Relaxed surfaces of CuNiZn (Cmmm)

Miller indices refer to the conventional cell with roughly a = 11.1 Å, b = 3.7 Å, c = 3.4 Å. A slab's termination, or an adsorbate's site, needn't be the most stable one. Unless it was free, the lattice is the bulk crystal's, which may come from another functional.

A (311) slab (8 Cu, 8 Ni and 8 Zn atoms), relaxed in RPBE:
24
Lattice="5.1378 0 0 1.086 6.8549 0 0 0 20.5142" pbc="T T F"
Zn 3.691 3.718 6.971
Zn 2.281 6.018 6.953
Cu 2.452 1.432 7.105
Cu 5.018 1.445 7.06
Ni 1.1 3.747 7.207
Ni 4.866 5.989 7.196
Zn 1.205 2.262 9.225
Ni 3.785 2.288 9.155
Ni 2.441 4.578 9.178
Cu 1.092 6.846 9.172
Cu 3.636 6.845 9.214
Zn 4.985 4.557 9.253
Ni 1.346 0.837 11.336
Zn 3.94 0.858 11.261
Zn 2.582 3.153 11.289
Cu 1.237 5.425 11.301
Cu 3.781 5.424 11.342
Ni 5.14 3.126 11.359
Ni 2.688 1.668 13.308
Ni 5.145 6.28 13.318
Cu 1.335 3.982 13.409
Zn 5.234 1.697 13.543
Cu 3.907 3.97 13.454
Zn 2.592 6.251 13.561

A (311) slab with H added as an adsorbate (8 Cu, 1 H, 8 Ni and 8 Zn atoms), relaxed in RPBE with the first 12 atoms held:
25
Lattice="5.1378 0 0 1.086 6.8549 0 0 0 20.5142" pbc="T T F"
Zn 3.691 3.718 5.721
Zn 2.281 6.018 5.703
Cu 5.018 1.445 5.81
Cu 2.452 1.432 5.855
Ni 4.866 5.989 5.946
Ni 1.1 3.747 5.957
Ni 3.785 2.288 7.905
Ni 2.441 4.578 7.928
Cu 1.092 6.846 7.922
Zn 1.205 2.262 7.975
Zn 4.985 4.557 8.003
Cu 3.636 6.845 7.964
Zn 3.935 0.857 9.998
Zn 2.587 3.149 10.045
Ni 1.341 0.844 10.085
Ni 5.137 3.128 10.108
Cu 1.236 5.434 10.053
Cu 3.785 5.431 10.084
Ni 2.731 1.662 12.101
Ni 5.166 6.311 12.101
Cu 1.357 3.995 12.152
Cu 3.93 3.995 12.196
Zn 5.294 1.726 12.272
Zn 2.607 6.248 12.289
H 3.707 0.732 13.097

A (311) slab with H added as an adsorbate (8 Cu, 1 H, 8 Ni and 8 Zn atoms), relaxed in RPBE with the first 12 atoms held:
25
Lattice="5.1378 0 0 1.086 6.8549 0 0 0 20.5142" pbc="T T F"
Zn 3.691 3.718 5.721
Zn 2.281 6.018 5.703
Cu 5.018 1.445 5.81
Cu 2.452 1.432 5.855
Ni 4.866 5.989 5.946
Ni 1.1 3.747 5.957
Ni 3.785 2.288 7.905
Ni 2.441 4.578 7.928
Cu 1.092 6.846 7.922
Zn 1.205 2.262 7.975
Zn 4.985 4.557 8.003
Cu 3.636 6.845 7.964
Zn 3.927 0.87 10.011
Zn 2.573 3.15 10.02
Ni 1.342 0.841 10.085
Ni 5.135 3.138 10.117
Cu 1.244 5.415 10.053
Cu 3.78 5.414 10.094
Ni 5.149 6.278 12.046
Ni 2.687 1.727 12.106
Cu 1.343 3.999 12.199
Zn 5.23 1.694 12.266
Cu 3.919 3.996 12.256
Zn 2.606 6.295 12.294
H 2.627 3.078 13.069

A (311) slab with H added as an adsorbate (8 Cu, 1 H, 8 Ni and 8 Zn atoms), relaxed in RPBE with the first 12 atoms held:
25
Lattice="5.1378 0 0 1.086 6.8549 0 0 0 20.5142" pbc="T T F"
Zn 3.691 3.718 5.721
Zn 2.281 6.018 5.703
Cu 5.018 1.445 5.81
Cu 2.452 1.432 5.855
Ni 4.866 5.989 5.946
Ni 1.1 3.747 5.957
Ni 3.785 2.288 7.905
Ni 2.441 4.578 7.928
Cu 1.092 6.846 7.922
Zn 1.205 2.262 7.975
Zn 4.985 4.557 8.003
Cu 3.636 6.845 7.964
Zn 3.933 0.854 10.015
Cu 1.237 5.425 10.035
Ni 1.336 0.831 10.085
Ni 5.138 3.121 10.084
Zn 2.579 3.175 10.057
Cu 3.78 5.426 10.09
Ni 2.704 1.713 12.046
Ni 5.164 6.279 12.109
Cu 1.36 4.002 12.205
Zn 5.241 1.708 12.287
Cu 3.935 3.989 12.264
Zn 2.626 6.3 12.305
H 5.264 4.965 13.073
